Relaxed structures from a DFT study of these cases:
- a 2-atom Sn cluster on bare AlN(10-10)
- a single Sn adatom on bare AlN(10-10)
- a 3-atom Sn cluster on bare AlN(10-10)
- a 4-atom Sn cluster on bare AlN(10-10)

They can include metastable forms and reference structures, such as a clean host or a free molecule. Learned potentials proposed many of the starting structures, and made any amorphous part.

A slab (Al48N48Sn4), relaxed in r2SCAN+rVV10 with the first 48 atoms held:
100
Lattice="10.556 0 0 -4.6852 8.7729 0 0 0 27.4" pbc="T T F"
N 8.3 0.931 2
N 0.482 2.393 2
N 3.22 3.856 2
N 5.958 5.318 2
N -1.861 6.78 2
N 0.877 8.242 2
Al 1.306 0.851 2.201
Al 4.044 2.313 2.201
Al 6.782 3.775 2.201
Al -1.037 5.237 2.201
Al 1.701 6.699 2.201
Al 4.439 8.161 2.201
Al 6.656 0.716 2.763
N 3.024 0.928 2.84
Al -1.162 2.178 2.763
N 5.762 2.39 2.84
Al 1.576 3.64 2.763
N -2.057 3.853 2.84
Al 4.313 5.102 2.763
N 0.681 5.315 2.84
Al -3.505 6.564 2.763
N 3.419 6.777 2.84
Al -0.767 8.026 2.763
N -4.399 8.239 2.84
N 6.92 0.221 4.64
N -0.898 1.683 4.64
N 1.84 3.146 4.64
N 4.577 4.608 4.64
N -3.241 6.07 4.64
N -0.503 7.532 4.64
Al -0.01 0.019 4.68
Al 2.728 1.482 4.68
Al 5.466 2.944 4.68
Al -2.352 4.406 4.68
Al 0.386 5.868 4.68
Al 3.124 7.33 4.68
Al 5.277 0.003 5.512
N 1.644 0.218 5.535
Al 8.015 1.465 5.512
N 4.381 1.681 5.535
Al 0.197 2.927 5.512
N 7.119 3.143 5.535
Al 2.935 4.389 5.512
N -0.699 4.605 5.535
Al 5.672 5.852 5.512
N 2.039 6.067 5.535
Al -2.146 7.314 5.512
N 4.776 7.529 5.535
Al 1.367 0.74 7.346
N 8.293 0.952 7.314
Al 4.1 2.2 7.33
N 0.469 2.416 7.339
Al 6.84 3.666 7.33
N 3.207 3.871 7.321
Al -0.973 5.121 7.344
N 5.944 5.338 7.325
Al 1.76 6.585 7.344
N -1.87 6.802 7.335
Al 4.5 8.05 7.345
N 0.866 8.261 7.314
Al 6.647 0.736 8.182
N 3.026 0.951 8.22
Al 9.367 2.193 8.208
N 5.75 2.409 8.201
Al 1.562 3.687 8.203
N 8.477 3.868 8.213
Al 4.279 5.14 8.184
N 0.661 5.344 8.22
Al 7.027 6.606 8.183
N 3.406 6.803 8.203
Al -0.762 8.054 8.204
N -4.411 8.272 8.227
N 6.929 0.209 9.96
Al 2.719 1.438 10.043
Al 5.485 2.925 9.992
N 1.86 3.124 10.031
Al -2.312 4.386 10.037
N 4.587 4.58 9.999
N 7.322 6.043 10.031
N -0.481 7.522 10.045
N 9.642 1.658 10.056
Al 0.413 5.832 10.101
Al 3.129 7.294 10.069
Al -4.682 8.767 10.108
Al 0.139 3.028 10.676
Al 5.592 5.966 10.672
Al -2.198 7.423 10.674
N 7.126 3.118 10.831
Al 2.897 4.482 10.843
N 2.053 6.049 10.843
Al 5.316 0.008 10.857
N 1.665 0.203 10.867
Al 7.961 1.452 10.864
N 4.411 1.651 10.858
N -0.698 4.576 10.853
N 4.773 7.516 10.851
Sn 3.971 2.649 12.79
Sn 7.399 3.321 13.056
Sn 6.301 0.482 13.377
Sn 5.22 2.213 15.253

A slab (Al48N48Sn4), relaxed in r2SCAN+rVV10 with the first 48 atoms held:
100
Lattice="10.556 0 0 -4.6852 8.7729 0 0 0 27.4" pbc="T T F"
N 8.3 0.931 2
N 0.482 2.393 2
N 3.22 3.856 2
N 5.958 5.318 2
N -1.861 6.78 2
N 0.877 8.242 2
Al 1.306 0.851 2.201
Al 4.044 2.313 2.201
Al 6.782 3.775 2.201
Al -1.037 5.237 2.201
Al 1.701 6.699 2.201
Al 4.439 8.161 2.201
Al 6.656 0.716 2.763
N 3.024 0.928 2.84
Al -1.162 2.178 2.763
N 5.762 2.39 2.84
Al 1.576 3.64 2.763
N -2.057 3.853 2.84
Al 4.313 5.102 2.763
N 0.681 5.315 2.84
Al -3.505 6.564 2.763
N 3.419 6.777 2.84
Al -0.767 8.026 2.763
N -4.399 8.239 2.84
N 6.92 0.221 4.64
N -0.898 1.683 4.64
N 1.84 3.146 4.64
N 4.577 4.608 4.64
N -3.241 6.07 4.64
N -0.503 7.532 4.64
Al -0.01 0.019 4.68
Al 2.728 1.482 4.68
Al 5.466 2.944 4.68
Al -2.352 4.406 4.68
Al 0.386 5.868 4.68
Al 3.124 7.33 4.68
Al 5.277 0.003 5.512
N 1.644 0.218 5.535
Al 8.015 1.465 5.512
N 4.381 1.681 5.535
Al 0.197 2.927 5.512
N 7.119 3.143 5.535
Al 2.935 4.389 5.512
N -0.699 4.605 5.535
Al 5.672 5.852 5.512
N 2.039 6.067 5.535
Al -2.146 7.314 5.512
N 4.776 7.529 5.535
Al 1.371 0.733 7.344
N 8.29 0.952 7.322
Al 4.102 2.205 7.332
N 0.479 2.417 7.329
Al 6.839 3.667 7.331
N 3.214 3.878 7.319
Al -0.977 5.126 7.345
N 5.944 5.336 7.32
Al 1.76 6.583 7.345
N -1.878 6.8 7.337
Al 4.5 8.046 7.345
N 0.862 8.256 7.316
Al 6.637 0.726 8.18
N 3.028 0.951 8.213
Al -1.172 2.2 8.18
N 5.756 2.405 8.209
Al 1.569 3.692 8.193
N 8.478 3.863 8.219
Al 4.288 5.152 8.198
N 0.659 5.345 8.221
Al 7.014 6.597 8.2
N 3.4 6.812 8.209
Al -0.769 8.05 8.205
N -4.413 8.271 8.22
N 6.916 0.198 9.991
Al 2.72 1.439 10.035
N -0.887 1.661 10.033
Al 5.463 2.938 9.997
N 1.864 3.127 10.01
Al -2.307 4.397 10.043
N 4.588 4.596 9.99
N 7.311 6.037 10.031
N -0.483 7.523 10.048
Al 0.416 5.835 10.105
Al 3.145 7.278 10.087
Al 5.88 8.739 10.1
Al 7.976 1.495 10.692
Al 0.158 3.038 10.667
Al -2.205 7.413 10.674
Al 2.904 4.477 10.823
Al 5.602 5.927 10.845
Al 5.278 0.031 10.87
N 1.666 0.199 10.851
N 4.398 1.681 10.854
N 7.133 3.098 10.868
N -0.692 4.574 10.857
N 2.055 6.041 10.852
N 4.778 7.514 10.86
Sn 6.652 4.035 12.832
Sn 3.794 2.544 12.863
Sn 5.814 0.526 13.527
Sn 6.161 2.628 15.225

A slab (Al48N48Sn4), relaxed in PBEsol with the first 48 atoms held:
100
Lattice="10.556 0 0 -4.6852 8.7729 0 0 0 27.4" pbc="T T F"
N 8.3 0.931 2
N 0.482 2.393 2
N 3.22 3.856 2
N 5.958 5.318 2
N -1.861 6.78 2
N 0.877 8.242 2
Al 1.306 0.851 2.201
Al 4.044 2.313 2.201
Al 6.782 3.775 2.201
Al -1.037 5.237 2.201
Al 1.701 6.699 2.201
Al 4.439 8.161 2.201
Al 6.656 0.716 2.763
N 3.024 0.928 2.84
Al -1.162 2.178 2.763
N 5.762 2.39 2.84
Al 1.576 3.64 2.763
N -2.057 3.853 2.84
Al 4.313 5.102 2.763
N 0.681 5.315 2.84
Al -3.505 6.564 2.763
N 3.419 6.777 2.84
Al -0.767 8.026 2.763
N -4.399 8.239 2.84
N 6.92 0.221 4.64
N -0.898 1.683 4.64
N 1.84 3.146 4.64
N 4.577 4.608 4.64
N -3.241 6.07 4.64
N -0.503 7.532 4.64
Al -0.01 0.019 4.68
Al 2.728 1.482 4.68
Al 5.466 2.944 4.68
Al -2.352 4.406 4.68
Al 0.386 5.868 4.68
Al 3.124 7.33 4.68
Al 5.277 0.003 5.512
N 1.644 0.218 5.535
Al 8.015 1.465 5.512
N 4.381 1.681 5.535
Al 0.197 2.927 5.512
N 7.119 3.143 5.535
Al 2.935 4.389 5.512
N -0.699 4.605 5.535
Al 5.672 5.852 5.512
N 2.039 6.067 5.535
Al -2.146 7.314 5.512
N 4.776 7.529 5.535
Al 1.361 0.739 7.341
N 8.287 0.957 7.323
N 0.458 2.407 7.321
N 3.195 3.87 7.333
Al -0.974 5.129 7.341
N 5.96 5.346 7.333
Al 1.754 6.593 7.337
N -1.858 6.808 7.321
Al 4.498 8.058 7.337
N 0.863 8.267 7.323
Al 4.1 2.192 7.355
Al 6.851 3.661 7.355
Al 6.629 0.766 8.207
N 2.987 0.954 8.242
Al 9.369 2.213 8.226
N 5.738 2.435 8.229
Al 1.54 3.64 8.213
N -2.057 3.897 8.241
Al 4.309 5.11 8.18
N 0.677 5.332 8.236
Al -3.485 6.594 8.214
N 3.415 6.785 8.219
Al -0.782 8.066 8.226
N 6.144 8.252 8.236
Al 0.009 0.021 10.035
N 6.921 0.22 9.988
N 9.657 1.677 10.016
N 1.816 3.11 10.041
N 4.592 4.581 10.04
Al 0.374 5.854 10.035
N -3.198 6.069 10.041
Al 3.118 7.34 10.002
N -0.497 7.529 10.016
Al 2.763 1.437 10.095
Al 5.506 2.87 10.12
Al 8.221 4.352 10.095
Al 2.889 4.428 10.683
Al 5.666 5.911 10.683
Al 5.251 0.074 10.895
Al 7.971 1.526 10.894
N 4.376 1.662 10.903
N 7.137 3.137 10.903
N 2.068 6.043 10.887
N 4.78 7.492 10.887
N 1.63 0.181 10.96
Al 0.168 2.906 11.002
N -0.661 4.596 10.96
Al -2.112 7.326 11.002
Sn 1.655 6.992 12.87
Sn 4.222 8.362 12.87
Sn 1.025 0.987 12.969
Sn -0.994 5.546 12.97

A slab (Al48N48Sn4), relaxed in rev-vdW-DF2 with the first 48 atoms held:
100
Lattice="10.556 0 0 -4.6852 8.7729 0 0 0 27.4" pbc="T T F"
N 8.3 0.931 2
N 0.482 2.393 2
N 3.22 3.856 2
N 5.958 5.318 2
N -1.861 6.78 2
N 0.877 8.242 2
Al 1.306 0.851 2.201
Al 4.044 2.313 2.201
Al 6.782 3.775 2.201
Al -1.037 5.237 2.201
Al 1.701 6.699 2.201
Al 4.439 8.161 2.201
Al 6.656 0.716 2.763
N 3.024 0.928 2.84
Al -1.162 2.178 2.763
N 5.762 2.39 2.84
Al 1.576 3.64 2.763
N -2.057 3.853 2.84
Al 4.313 5.102 2.763
N 0.681 5.315 2.84
Al -3.505 6.564 2.763
N 3.419 6.777 2.84
Al -0.767 8.026 2.763
N -4.399 8.239 2.84
N 6.92 0.221 4.64
N -0.898 1.683 4.64
N 1.84 3.146 4.64
N 4.577 4.608 4.64
N -3.241 6.07 4.64
N -0.503 7.532 4.64
Al -0.01 0.019 4.68
Al 2.728 1.482 4.68
Al 5.466 2.944 4.68
Al -2.352 4.406 4.68
Al 0.386 5.868 4.68
Al 3.124 7.33 4.68
Al 5.277 0.003 5.512
N 1.644 0.218 5.535
Al 8.015 1.465 5.512
N 4.381 1.681 5.535
Al 0.197 2.927 5.512
N 7.119 3.143 5.535
Al 2.935 4.389 5.512
N -0.699 4.605 5.535
Al 5.672 5.852 5.512
N 2.039 6.067 5.535
Al -2.146 7.314 5.512
N 4.776 7.529 5.535
Al 1.362 0.737 7.348
N 8.287 0.955 7.329
N 0.46 2.407 7.326
N 3.197 3.87 7.337
Al -0.974 5.127 7.348
N 5.957 5.345 7.337
Al 1.755 6.591 7.344
N -1.859 6.806 7.327
Al 4.498 8.056 7.345
N 0.865 8.266 7.329
Al 4.101 2.191 7.362
Al 6.85 3.659 7.362
Al 6.631 0.762 8.222
Al 9.372 2.209 8.239
N 5.739 2.432 8.244
Al 1.542 3.642 8.222
Al 4.309 5.111 8.193
N 0.676 5.333 8.249
Al -3.488 6.593 8.223
N 3.414 6.786 8.235
Al -0.781 8.062 8.239
N 6.144 8.254 8.249
N 2.99 0.951 8.252
N -2.057 3.893 8.252
N 6.922 0.217 10.013
N 9.658 1.675 10.036
Al 3.121 7.335 10.028
N -0.496 7.527 10.036
Al 0.011 0.019 10.057
Al 2.761 1.439 10.108
Al 5.502 2.876 10.139
N 1.818 3.114 10.052
Al 8.221 4.355 10.108
N 4.59 4.585 10.056
Al 0.374 5.851 10.057
N -3.203 6.07 10.052
Al 2.891 4.424 10.719
Al 5.668 5.907 10.719
Al 5.249 0.073 10.915
Al 7.972 1.527 10.915
N 4.375 1.662 10.92
N 7.138 3.138 10.92
N 2.066 6.041 10.916
N 4.783 7.492 10.916
N 1.634 0.183 10.978
Al 0.172 2.906 11.026
N -0.665 4.593 10.978
Al -2.115 7.322 11.026
Sn 1.653 6.972 12.944
Sn 4.239 8.352 12.944
Sn 1.079 1.027 13.023
Sn -1.057 5.523 13.023

A slab (Al48N48Sn4), relaxed in PBEsol with the first 48 atoms held:
100
Lattice="10.556 0 0 -4.6852 8.7729 0 0 0 27.4" pbc="T T F"
N 8.3 0.931 2
N 0.482 2.393 2
N 3.22 3.856 2
N 5.958 5.318 2
N -1.861 6.78 2
N 0.877 8.242 2
Al 1.306 0.851 2.201
Al 4.044 2.313 2.201
Al 6.782 3.775 2.201
Al -1.037 5.237 2.201
Al 1.701 6.699 2.201
Al 4.439 8.161 2.201
Al 6.656 0.716 2.763
N 3.024 0.928 2.84
Al -1.162 2.178 2.763
N 5.762 2.39 2.84
Al 1.576 3.64 2.763
N -2.057 3.853 2.84
Al 4.313 5.102 2.763
N 0.681 5.315 2.84
Al -3.505 6.564 2.763
N 3.419 6.777 2.84
Al -0.767 8.026 2.763
N -4.399 8.239 2.84
N 6.92 0.221 4.64
N -0.898 1.683 4.64
N 1.84 3.146 4.64
N 4.577 4.608 4.64
N -3.241 6.07 4.64
N -0.503 7.532 4.64
Al -0.01 0.019 4.68
Al 2.728 1.482 4.68
Al 5.466 2.944 4.68
Al -2.352 4.406 4.68
Al 0.386 5.868 4.68
Al 3.124 7.33 4.68
Al 5.277 0.003 5.512
N 1.644 0.218 5.535
Al 8.015 1.465 5.512
N 4.381 1.681 5.535
Al 0.197 2.927 5.512
N 7.119 3.143 5.535
Al 2.935 4.389 5.512
N -0.699 4.605 5.535
Al 5.672 5.852 5.512
N 2.039 6.067 5.535
Al -2.146 7.314 5.512
N 4.776 7.529 5.535
N 8.293 0.953 7.317
Al 4.1 2.2 7.336
N 0.469 2.418 7.345
Al 6.841 3.665 7.335
N 3.205 3.872 7.325
Al -0.973 5.121 7.35
N 5.944 5.339 7.329
N -1.87 6.803 7.34
N 0.866 8.261 7.318
Al 1.368 0.739 7.354
Al 1.76 6.584 7.351
Al 4.501 8.05 7.351
Al 6.649 0.735 8.192
N 3.025 0.953 8.235
Al 9.367 2.191 8.222
N 5.749 2.409 8.209
Al 1.563 3.685 8.218
N 8.478 3.869 8.223
Al 4.28 5.139 8.196
N 0.66 5.346 8.237
Al 7.026 6.605 8.195
N 3.405 6.805 8.217
Al -0.761 8.053 8.218
N -4.413 8.274 8.241
N 6.931 0.207 9.971
Al 5.486 2.92 10.005
Al -2.312 4.383 10.048
N 4.584 4.578 10.01
N 7.321 6.042 10.043
Al 2.723 1.437 10.064
N 9.641 1.656 10.07
N 1.862 3.126 10.05
Al 0.414 5.829 10.12
Al 3.131 7.293 10.086
N -0.48 7.521 10.061
Al 5.874 8.764 10.125
Al 0.137 3.028 10.696
Al 5.591 5.963 10.697
Al -2.2 7.426 10.688
N 7.123 3.123 10.846
Al 5.323 0.005 10.882
N 1.66 0.209 10.902
Al 7.96 1.45 10.896
N 4.413 1.65 10.884
Al 2.899 4.485 10.865
N -0.704 4.581 10.891
N 2.049 6.058 10.883
N 4.77 7.52 10.887
Sn 4.009 2.671 12.809
Sn 7.424 3.35 13.063
Sn 6.352 0.521 13.38
Sn 5.29 2.277 15.251

A slab (Al48N48Sn4), relaxed in rev-vdW-DF2 with the first 48 atoms held:
100
Lattice="10.556 0 0 -4.6852 8.7729 0 0 0 27.4" pbc="T T F"
N 8.3 0.931 2
N 0.482 2.393 2
N 3.22 3.856 2
N 5.958 5.318 2
N -1.861 6.78 2
N 0.877 8.242 2
Al 1.306 0.851 2.201
Al 4.044 2.313 2.201
Al 6.782 3.775 2.201
Al -1.037 5.237 2.201
Al 1.701 6.699 2.201
Al 4.439 8.161 2.201
Al 6.656 0.716 2.763
N 3.024 0.928 2.84
Al -1.162 2.178 2.763
N 5.762 2.39 2.84
Al 1.576 3.64 2.763
N -2.057 3.853 2.84
Al 4.313 5.102 2.763
N 0.681 5.315 2.84
Al -3.505 6.564 2.763
N 3.419 6.777 2.84
Al -0.767 8.026 2.763
N -4.399 8.239 2.84
N 6.92 0.221 4.64
N -0.898 1.683 4.64
N 1.84 3.146 4.64
N 4.577 4.608 4.64
N -3.241 6.07 4.64
N -0.503 7.532 4.64
Al -0.01 0.019 4.68
Al 2.728 1.482 4.68
Al 5.466 2.944 4.68
Al -2.352 4.406 4.68
Al 0.386 5.868 4.68
Al 3.124 7.33 4.68
Al 5.277 0.003 5.512
N 1.644 0.218 5.535
Al 8.015 1.465 5.512
N 4.381 1.681 5.535
Al 0.197 2.927 5.512
N 7.119 3.143 5.535
Al 2.935 4.389 5.512
N -0.699 4.605 5.535
Al 5.672 5.852 5.512
N 2.039 6.067 5.535
Al -2.146 7.314 5.512
N 4.776 7.529 5.535
N 8.293 0.953 7.324
Al 4.102 2.199 7.344
N 0.47 2.417 7.349
Al 6.841 3.663 7.342
N 3.206 3.872 7.331
N 5.944 5.339 7.335
N -1.871 6.803 7.344
N 0.865 8.262 7.325
Al 1.37 0.738 7.36
Al -0.973 5.119 7.356
Al 1.76 6.583 7.357
Al 4.502 8.048 7.357
Al 6.649 0.735 8.207
N 3.026 0.953 8.248
Al 9.37 2.19 8.231
N 5.749 2.41 8.229
Al 1.563 3.683 8.227
N 8.477 3.868 8.237
Al 4.282 5.137 8.21
N 0.66 5.345 8.248
Al 7.027 6.603 8.207
N 3.405 6.804 8.23
Al -0.762 8.051 8.228
N -4.412 8.274 8.253
N 6.929 0.209 9.993
Al 5.487 2.918 10.032
N 4.584 4.577 10.033
Al 2.725 1.436 10.081
N 9.644 1.656 10.084
N 1.863 3.125 10.064
Al -2.312 4.381 10.068
Al 0.412 5.83 10.137
N 7.321 6.041 10.062
Al 3.129 7.294 10.103
N -0.481 7.52 10.075
Al -4.68 8.764 10.143
Al 0.142 3.023 10.728
Al 5.593 5.96 10.728
Al -2.196 7.418 10.724
Al 5.32 0.002 10.91
N 1.663 0.206 10.921
Al 7.966 1.446 10.917
N 4.412 1.649 10.912
N 7.128 3.117 10.877
Al 2.898 4.482 10.892
N -0.702 4.577 10.911
N 2.049 6.056 10.899
N 4.771 7.519 10.905
Sn 3.965 2.649 12.872
Sn 7.437 3.351 13.118
Sn 6.339 0.461 13.437
Sn 5.233 2.186 15.355
